Relaxed surfaces of Ba3Ni2PtO9 (Pnma)

Miller indices refer to the conventional cell with roughly a = 15.0 Å, b = 5.7 Å, c = 9.8 Å. A slab's termination, or an adsorbate's site, needn't be the most stable one. Unless it was free, the lattice is the bulk crystal's, which may come from another functional.

A (201) slab (24 Ba, 16 Ni, 72 O and 8 Pt atoms), relaxed in r2SCAN+U with the first 42 atoms held:
120
Lattice="5.6801 0 0 0 24.7514 0 0 0 27.3666" pbc="T T F"
O 2.997 16.817 11.989
O 5.523 16.817 11.989
Ba 1.42 1.358 12.197
Ba 1.42 5.443 12.19
O 0.157 10.503 12.151
O 2.683 10.503 12.151
O 4.26 5.046 12.439
Ni 4.26 3.16 12.501
Ni 4.26 15.508 12.48
O 4.26 1.291 12.584
O 1.42 23.464 12.626
Pt 1.42 9.076 12.82
Pt 1.42 21.454 12.822
O 3.026 14.198 12.991
O 5.494 14.198 12.991
O 1.42 19.45 12.99
Ba 4.26 23.321 13.072
Ba 4.26 19.085 13.187
O 0.15 7.653 13.47
O 2.69 7.653 13.47
O 3.026 2.988 13.897
O 5.494 2.988 13.897
Ba 1.42 12.224 14.053
Ba 1.42 16.248 14.151
O 4.26 15.888 14.311
Ni 4.26 1.683 14.405
Ni 4.26 14.027 14.381
O 0.15 21.175 14.361
O 2.69 21.175 14.361
O 4.26 12.123 14.455
O 1.42 9.407 14.804
O 2.99 0.355 14.899
O 5.53 0.355 14.899
O 1.42 5.641 14.948
Ni 1.42 7.503 14.879
Ni 1.42 19.847 14.854
Ba 4.26 5.282 15.108
Ba 4.26 9.306 15.206
O 0.186 18.542 15.362
O 2.654 18.542 15.362
O 2.99 13.876 15.789
O 5.53 13.876 15.789
O 0.706 13.499 8.017
O 2.134 13.499 8.017
O 2.999 20.004 8.141
O 5.521 20.004 8.141
O 4.26 8.017 8.194
Ni 4.26 6.301 8.35
Ba 1.42 8.507 8.35
O 4.26 4.347 8.436
Ni 4.26 18.892 8.529
Ba 1.42 4.131 8.641
O 1.42 1.639 8.671
Ni 1.42 12.018 8.798
O 1.42 22.823 8.925
Ni 1.42 24.631 8.942
O 2.981 17.419 8.996
O 5.539 17.419 8.996
Ba 4.26 22.041 9.063
Ba 4.26 1.558 9.438
O 0.195 10.72 9.359
O 2.645 10.72 9.359
O 2.901 6.109 9.802
O 5.619 6.109 9.802
Ba 1.42 15.416 9.859
Ba 1.42 19.38 10.059
O 4.26 19.121 10.327
O 0.126 24.399 10.275
O 2.714 24.399 10.275
Pt 4.26 4.763 10.428
Pt 4.26 17.117 10.441
O 1.42 12.491 10.61
O 4.26 15.109 10.624
Ni 1.42 10.633 10.747
O 1.42 8.731 10.842
Ni 1.42 23.077 10.77
Ba 4.26 8.496 10.92
Ba 4.26 12.47 11.024
O 2.977 3.328 11.084
O 5.543 3.328 11.084
O 0.164 21.777 11.262
O 2.676 21.777 11.262
Ba 1.42 2.426 16.008
O 4.26 2.104 16.285
O 0.174 7.319 16.295
O 2.666 7.319 16.295
Ba 1.42 22.941 16.311
Pt 4.26 0.086 16.449
Pt 4.26 12.458 16.459
O 1.42 20.237 16.68
O 4.26 22.856 16.68
Ni 1.42 5.978 16.803
O 1.42 16.503 16.806
Ni 1.42 18.384 16.775
Ba 4.26 16.179 17.02
O 2.925 11.049 17.107
O 5.595 11.049 17.107
O 0.143 4.712 17.249
O 2.697 4.712 17.249
Ba 4.26 20.093 17.254
Ba 1.42 9.125 17.909
O 2.999 24.671 18.012
O 5.522 24.671 18.012
Ba 1.42 13.383 18.127
O 0.17 18.146 18.135
O 2.671 18.146 18.135
Ni 4.26 10.806 18.449
O 4.26 12.641 18.489
O 1.42 6.348 18.64
Ba 4.26 6.537 18.598
O 4.26 9.026 18.636
Ni 4.26 23.343 18.563
Pt 1.42 16.656 18.735
Ba 4.26 1.987 19.013
Pt 1.42 4.292 18.951
O 0.065 15.442 19.129
O 2.776 15.442 19.129
O 3.548 21.842 19.285
O 4.973 21.842 19.285
O 1.42 2.647 19.753

A (310) slab (36 Ba, 24 Ni, 108 O and 12 Pt atoms), relaxed in r2SCAN+U:
180
Lattice="9.7704 0 0 0 22.8291 0 0 0 28.5893" pbc="T T F"
O 0.73 1.247 8.262
O 0.775 8.978 8.315
O 0.805 16.56 8.38
O 3.252 0.382 8.91
Pt 2.31 2.004 9.044
O 3.058 8.066 9.049
O 8.097 20.752 9.042
Ni 2.242 9.614 9.059
O 1.572 11.489 9.083
O 3.072 15.695 9.142
Ni 2.268 17.251 9.139
O 1.625 19.089 9.124
O 1.618 3.927 9.17
Ba 1.224 21.637 9.191
Ba 1.07 6.595 9.431
Ba 1.088 14.192 9.446
Ba 8.957 17.999 9.528
Ba 8.924 2.846 9.617
Ba 8.917 10.433 9.569
O 7.857 5.3 9.798
O 3.83 10.511 9.921
O 7.824 13.061 9.903
O 3.831 2.98 10.026
O 3.767 18.173 9.987
Ni 7.431 6.944 10.1
O 6.737 8.692 10.099
Pt 7.574 22.105 10.106
Ni 7.389 14.69 10.241
O 6.758 1.148 10.326
O 6.687 16.424 10.261
O 1.618 9.628 10.757
O 1.619 17.344 10.809
Ni 2.379 19.036 10.809
O 1.636 2.185 10.855
Ni 2.427 3.883 10.867
Pt 2.403 11.465 10.888
O 3.175 20.785 10.881
O 3.18 5.585 10.961
O 8.869 7.755 10.956
O 3.185 13.313 11.095
O 8.794 15.537 11.055
O 8.845 0.318 11.192
Ba 4.145 8.216 11.316
Ba 4.14 0.619 11.424
Ba 5.65 4.34 11.415
Ba 5.526 19.445 11.433
Ba 5.639 11.964 11.478
Ba 4.057 15.863 11.468
O 0.931 19.929 11.724
O 1.022 4.733 11.777
O 6.615 6.833 11.781
O 0.979 12.432 11.943
O 6.613 14.608 11.901
O 6.703 22.195 11.918
Pt 7.4 8.703 12.01
Ni 7.362 16.355 11.982
O 8.066 18.112 12.041
Ni 7.404 1.127 12.07
O 8.086 2.853 12.153
O 8.12 10.571 12.207
O 3.166 3.764 12.596
O 3.14 18.917 12.589
Ni 2.464 5.492 12.677
O 1.751 7.249 12.773
O 3.173 11.455 12.775
Ni 2.453 13.203 12.83
Pt 2.434 20.793 12.751
O 5.966 1.922 12.945
O 1.751 14.935 12.926
O 5.912 17.155 12.896
O 5.926 9.631 13.017
O 1.751 22.681 12.981
Ba 8.98 6.037 13.247
Ba 8.949 13.68 13.292
Ba 0.889 2.354 13.432
Ba 0.842 17.471 13.383
Ba 9.013 21.317 13.423
Ba 0.857 9.942 13.453
O 3.939 6.276 13.602
O 3.888 13.995 13.731
O 8.097 16.22 13.732
O 8.095 1.029 13.805
O 3.917 21.692 13.79
Ni 7.367 2.748 13.885
O 6.615 4.478 13.934
O 8.104 8.701 13.921
Pt 7.362 18.084 13.944
Ni 7.364 10.455 13.956
O 6.627 12.17 14.023
O 6.599 19.944 14.156
O 1.714 5.33 14.433
Pt 2.477 7.19 14.645
O 1.742 13.103 14.566
Ni 2.479 14.819 14.633
O 3.219 16.572 14.668
O 1.73 20.796 14.655
Ni 2.482 22.525 14.704
O 3.21 1.416 14.784
O 8.802 3.582 14.799
O 3.212 9.053 14.857
O 8.773 11.278 14.858
O 8.825 18.998 14.988
Ba 5.742 15.332 15.136
Ba 5.774 0.091 15.157
Ba 4.128 3.956 15.166
Ba 5.728 7.803 15.206
Ba 4.063 11.593 15.297
Ba 4.095 19.236 15.342
O 1.081 0.522 15.644
O 6.636 2.593 15.609
O 1.041 15.643 15.573
O 1.027 8.119 15.693
O 6.636 10.338 15.664
Pt 7.319 4.48 15.838
Ni 7.338 12.071 15.76
O 8.058 13.819 15.814
O 6.636 18.024 15.816
Ni 7.35 19.781 15.913
O 8.025 6.356 16
O 8.051 21.509 15.993
O 3.235 14.703 16.382
O 3.201 22.42 16.436
Ni 2.518 1.317 16.519
O 3.18 7.161 16.548
Ni 2.477 8.918 16.608
O 5.864 12.841 16.646
Pt 2.515 16.571 16.579
O 1.818 3.079 16.671
O 1.728 10.665 16.688
O 1.73 18.441 16.809
O 5.907 20.541 16.813
O 5.816 5.344 16.865
Ba 8.942 9.411 17.121
Ba 0.754 13.309 17.111
Ba 9.026 1.826 17.165
Ba 0.641 5.829 17.156
Ba 0.764 20.934 17.174
Ba 9.031 17.058 17.273
O 3.96 2.127 17.397
O 3.908 9.737 17.534
O 8.07 11.961 17.495
O 3.983 17.519 17.633
O 8.066 19.689 17.629
O 6.521 0.259 17.734
O 8.06 4.488 17.708
Pt 7.288 13.808 17.701
Ni 7.312 21.391 17.722
Ni 7.264 6.238 17.78
O 6.504 7.929 17.78
O 6.503 15.645 17.833
O 1.873 1.296 18.263
O 1.802 8.85 18.328
Ni 2.504 10.584 18.348
Pt 2.689 3.169 18.484
O 1.851 16.581 18.49
Ni 2.546 18.33 18.49
O 8.652 7.1 18.603
O 8.716 22.293 18.563
O 2.939 12.212 18.686
O 8.715 14.763 18.668
O 2.972 19.974 18.791
Ba 4.032 14.841 19.02
Ba 4.039 22.427 18.972
Ba 4.072 7.274 19.061
Ba 5.973 11.082 19.144
Ba 5.956 18.678 19.158
Ba 6.109 3.637 19.398
O 7.957 9.579 19.447
O 6.503 21.347 19.42
Pt 7.196 0.44 19.546
O 3.211 4.522 19.547
O 6.511 6.184 19.465
Ni 7.153 8.023 19.451
O 6.457 13.784 19.507
Ni 7.128 15.659 19.53
O 7.943 17.208 19.54
O 8.138 2.063 19.68
O 5.69 8.714 20.209
O 5.615 1.198 20.327
O 5.66 16.296 20.275

A (210) slab (36 Ba, 24 Ni, 108 O and 12 Pt atoms), relaxed in r2SCAN+U with the first 72 atoms held:
180
Lattice="9.7704 0 0 0 18.9696 0 0 0 29.7875" pbc="T T F"
O 6.613 5.719 12.144
O 8.042 15.204 12.144
Ba 5.736 3.128 12.175
Ba 8.92 12.613 12.175
O 1.036 3.494 12.449
O 3.85 12.979 12.449
O 5.85 8.692 12.79
O 8.805 18.177 12.79
O 1.717 6.178 12.87
O 3.168 15.663 12.87
Ba 0.814 8.988 13.011
Ba 4.071 18.473 13.011
Ni 2.462 4.452 13.166
Ni 2.423 13.937 13.166
O 8.066 1.892 13.256
O 6.59 11.377 13.256
O 3.18 2.751 13.434
O 1.705 12.235 13.434
Ni 7.348 0.19 13.525
Ni 7.308 9.675 13.525
Ba 8.956 5.14 13.68
Ba 5.699 14.625 13.68
O 8.054 7.95 13.821
O 6.602 17.435 13.821
O 3.92 5.436 13.901
O 0.965 14.92 13.901
O 5.921 1.149 14.242
O 8.735 10.634 14.242
Ba 0.85 1.515 14.516
O 3.157 8.408 14.547
Ba 4.035 11 14.516
O 1.728 17.893 14.547
O 6.613 3.83 14.67
Pt 2.441 6.527 14.718
O 8.042 13.315 14.67
Pt 2.444 16.012 14.718
O 1.717 4.657 14.904
O 3.168 14.141 14.904
Ni 7.345 2.12 14.968
Ni 7.31 11.605 14.968
O 8.066 0.414 15.233
O 6.59 9.899 15.233
Ba 5.683 7.295 15.292
Ba 8.973 16.78 15.292
O 0.974 7.639 15.549
O 3.911 17.124 15.549
O 8.796 3.087 15.691
O 5.859 12.572 15.691
Ba 4.087 3.431 15.948
Ba 0.798 12.916 15.948
O 3.18 0.827 16.006
O 1.705 10.312 16.006
O 8.054 6.069 16.335
Ni 2.425 8.606 16.272
O 6.602 15.554 16.335
Ni 2.46 18.091 16.272
Pt 7.329 4.198 16.522
Pt 7.326 13.683 16.522
O 3.157 6.895 16.57
O 1.728 16.38 16.57
O 6.613 2.318 16.693
Ba 8.92 9.211 16.724
O 8.042 11.803 16.693
Ba 5.736 18.696 16.724
O 1.036 0.092 16.998
O 3.85 9.577 16.998
O 5.85 5.29 17.339
O 8.805 14.775 17.339
O 1.717 2.776 17.419
O 3.168 12.261 17.419
Ba 0.814 5.586 17.56
Ba 4.071 15.071 17.56
O 0.766 7.016 8.131
O 4.119 16.501 8.131
O 3.322 0.124 8.406
O 1.563 9.608 8.406
Ba 4.01 2.957 8.704
O 8.052 5.108 8.735
Ni 2.243 7.734 8.738
Ba 0.875 12.442 8.704
O 6.604 14.592 8.735
Ni 2.642 17.219 8.738
O 6.525 1.925 8.891
O 8.131 11.41 8.891
Ni 7.26 3.504 9.046
O 3.005 6.145 9.005
Ni 7.396 12.989 9.046
O 1.88 15.63 9.005
Ba 8.889 8.623 9.093
Ba 5.767 18.108 9.093
O 3.83 8.791 9.416
O 1.055 18.276 9.416
O 5.893 4.485 9.713
O 8.763 13.97 9.713
Ba 0.82 5.051 9.911
Ba 4.065 14.536 9.911
O 1.72 2.318 9.975
O 3.166 11.803 9.975
O 6.654 7.212 10.111
O 8.002 16.696 10.111
Pt 2.482 0.436 10.169
Pt 2.403 9.921 10.169
Ni 7.341 5.496 10.395
O 1.626 8.095 10.405
Ni 7.315 14.981 10.395
O 3.26 17.58 10.405
O 8.065 3.704 10.662
O 6.59 13.189 10.662
Ba 9.064 1.087 10.783
Ba 5.591 10.572 10.783
O 3.934 1.605 11.008
O 0.952 11.09 11.008
O 8.78 6.464 11.127
O 5.875 15.949 11.127
Ba 4.136 6.779 11.229
Ba 0.749 16.263 11.229
O 3.176 4.217 11.446
O 1.709 13.702 11.446
Ni 2.449 2.527 11.723
Ni 2.436 12.012 11.723
O 8.044 9.477 11.773
O 6.611 18.962 11.773
O 1.718 0.821 12.03
Pt 7.33 7.591 11.959
O 3.167 10.306 12.03
Pt 7.326 17.076 11.959
Ni 2.463 1.058 17.719
Ni 2.422 10.543 17.719
O 6.604 7.977 17.835
O 8.052 17.462 17.835
O 1.712 8.825 17.996
O 3.173 18.309 17.996
Ni 7.309 6.273 18.077
Ni 7.346 15.758 18.077
Ba 9.005 1.834 18.395
O 8.059 4.556 18.381
Ba 5.65 11.319 18.395
O 6.596 14.041 18.381
O 3.929 2.036 18.463
O 0.956 11.52 18.463
O 8.762 7.186 18.802
O 5.894 16.671 18.802
Ba 4.127 7.628 18.983
Ba 0.758 17.113 18.983
O 3.194 5.069 19.052
O 1.691 14.554 19.052
O 6.562 0.4 19.258
Pt 2.451 3.147 19.287
O 8.094 9.885 19.258
Pt 2.434 12.632 19.287
O 1.762 1.255 19.446
O 3.123 10.74 19.446
Ni 7.368 8.196 19.562
Ni 7.288 17.68 19.562
Ba 5.632 3.755 19.66
Ba 9.023 13.239 19.66
O 6.6 6.473 19.798
O 8.056 15.957 19.798
O 0.974 4.264 20.083
O 3.911 13.749 20.083
O 6.037 9.274 20.256
O 8.619 18.759 20.256
Ba 0.868 9.334 20.433
Ba 4.017 18.819 20.433
O 7.751 2.595 20.658
Ni 2.418 5.282 20.741
O 1.678 6.884 20.724
O 6.904 12.08 20.658
Ni 2.467 14.767 20.741
O 3.207 16.369 20.724
Ba 8.87 5.679 21.041
Ba 5.786 15.164 21.041
O 3.258 3.668 21.07
O 1.628 13.152 21.07
Pt 7.117 0.83 21.153
O 8.198 8.324 21.221
Pt 7.538 10.315 21.153
O 6.457 17.809 21.221
O 6.308 1.273 22.662
O 8.347 10.758 22.662

A (100) slab (12 Ba, 8 Ni, 36 O and 4 Pt atoms), relaxed in r2SCAN+U with the first 24 atoms held:
60
Lattice="5.6801 0 0 0 9.7704 0 0 0 30.5889" pbc="T T F"
Ni 4.26 2.46 12.684
O 1.42 5.921 13.092
O 0.186 8.066 13.097
O 2.654 8.066 13.097
Ba 4.26 5.736 13.439
Ba 1.42 0.85 13.549
O 4.26 1.036 13.896
O 3.026 3.18 13.891
O 5.494 3.18 13.891
Ni 1.42 7.345 14.304
Ni 4.26 2.462 15.093
O 0.157 6.613 15.496
O 2.683 6.613 15.496
O 1.42 8.796 15.512
Ba 1.42 4.087 15.941
Ba 4.26 8.956 15.951
O 2.99 1.717 16.298
O 5.53 1.717 16.298
O 4.26 3.92 16.321
Pt 1.42 7.329 16.9
Pt 4.26 2.441 17.684
O 1.42 5.85 18.263
O 0.15 8.054 18.286
O 2.69 8.054 18.286
O 1.42 5.722 8.3
O 2.88 8.069 8.414
O 5.64 8.069 8.414
Ba 4.26 5.55 8.485
Ba 1.42 0.957 8.69
O 4.26 0.881 8.98
O 2.869 3.243 9.022
O 5.651 3.243 9.022
Pt 1.42 7.336 9.291
Pt 4.26 2.449 10.068
O 0.157 6.589 10.719
O 2.684 6.589 10.719
O 1.42 8.827 10.702
Ba 4.26 8.898 10.938
Ba 1.42 4.109 11.09
O 2.991 1.717 11.487
O 5.529 1.717 11.487
O 4.26 3.915 11.483
Ni 1.42 7.353 11.896
Ba 4.26 5.637 18.513
Ba 1.42 0.835 18.614
O 4.26 0.962 19.036
O 2.994 3.163 19.082
O 5.526 3.163 19.082
Ni 1.42 7.319 19.503
Ni 4.26 2.365 20.289
O 1.42 8.806 20.644
O 0.181 6.487 20.731
O 2.66 6.487 20.731
Ba 4.26 8.864 20.672
Ba 1.42 3.934 21.016
O 2.935 1.622 21.451
O 5.585 1.622 21.451
O 4.26 3.723 21.645
Ni 1.42 7.138 21.817
Ni 4.26 2.256 22.564

A (100) slab (12 Ba, 8 Ni, 36 O and 4 Pt atoms), relaxed in r2SCAN+U with the first 24 atoms held:
60
Lattice="5.6801 0 0 0 9.7704 0 0 0 30.5889" pbc="T T F"
Ni 4.26 2.46 12.684
O 1.42 5.921 13.092
O 0.186 8.066 13.097
O 2.654 8.066 13.097
Ba 4.26 5.736 13.439
Ba 1.42 0.85 13.549
O 4.26 1.036 13.896
O 3.026 3.18 13.891
O 5.494 3.18 13.891
Ni 1.42 7.345 14.304
Ni 4.26 2.462 15.093
O 0.157 6.613 15.496
O 2.683 6.613 15.496
O 1.42 8.796 15.512
Ba 1.42 4.087 15.941
Ba 4.26 8.956 15.951
O 2.99 1.717 16.298
O 5.53 1.717 16.298
O 4.26 3.92 16.321
Pt 1.42 7.329 16.9
Pt 4.26 2.441 17.684
O 1.42 5.85 18.263
O 0.15 8.054 18.286
O 2.69 8.054 18.286
O 1.42 5.716 8.349
O 0.001 8.137 8.391
O 2.839 8.137 8.391
Ba 4.26 5.591 8.513
Ba 1.42 0.936 8.663
O 4.26 0.891 8.983
O 2.879 3.26 9.016
O 5.642 3.26 9.016
Pt 1.42 7.336 9.302
Pt 4.26 2.458 10.063
O 0.144 6.593 10.721
O 2.696 6.593 10.721
O 1.42 8.821 10.71
Ba 4.26 8.902 10.933
Ba 1.42 4.11 11.09
O 2.993 1.721 11.482
O 5.527 1.721 11.482
O 4.26 3.917 11.485
Ni 1.42 7.351 11.898
Ba 4.26 5.644 18.512
Ba 1.42 0.829 18.612
O 4.26 0.963 19.038
O 2.995 3.161 19.084
O 5.526 3.161 19.084
Ni 1.42 7.318 19.506
Ni 4.26 2.366 20.288
O 1.42 8.806 20.645
O 0.175 6.488 20.73
O 2.665 6.488 20.73
Ba 4.26 8.855 20.673
Ba 1.42 3.948 21.009
O 2.938 1.625 21.456
O 5.582 1.625 21.456
O 4.26 3.727 21.646
Ni 1.42 7.137 21.82
Ni 4.26 2.258 22.564
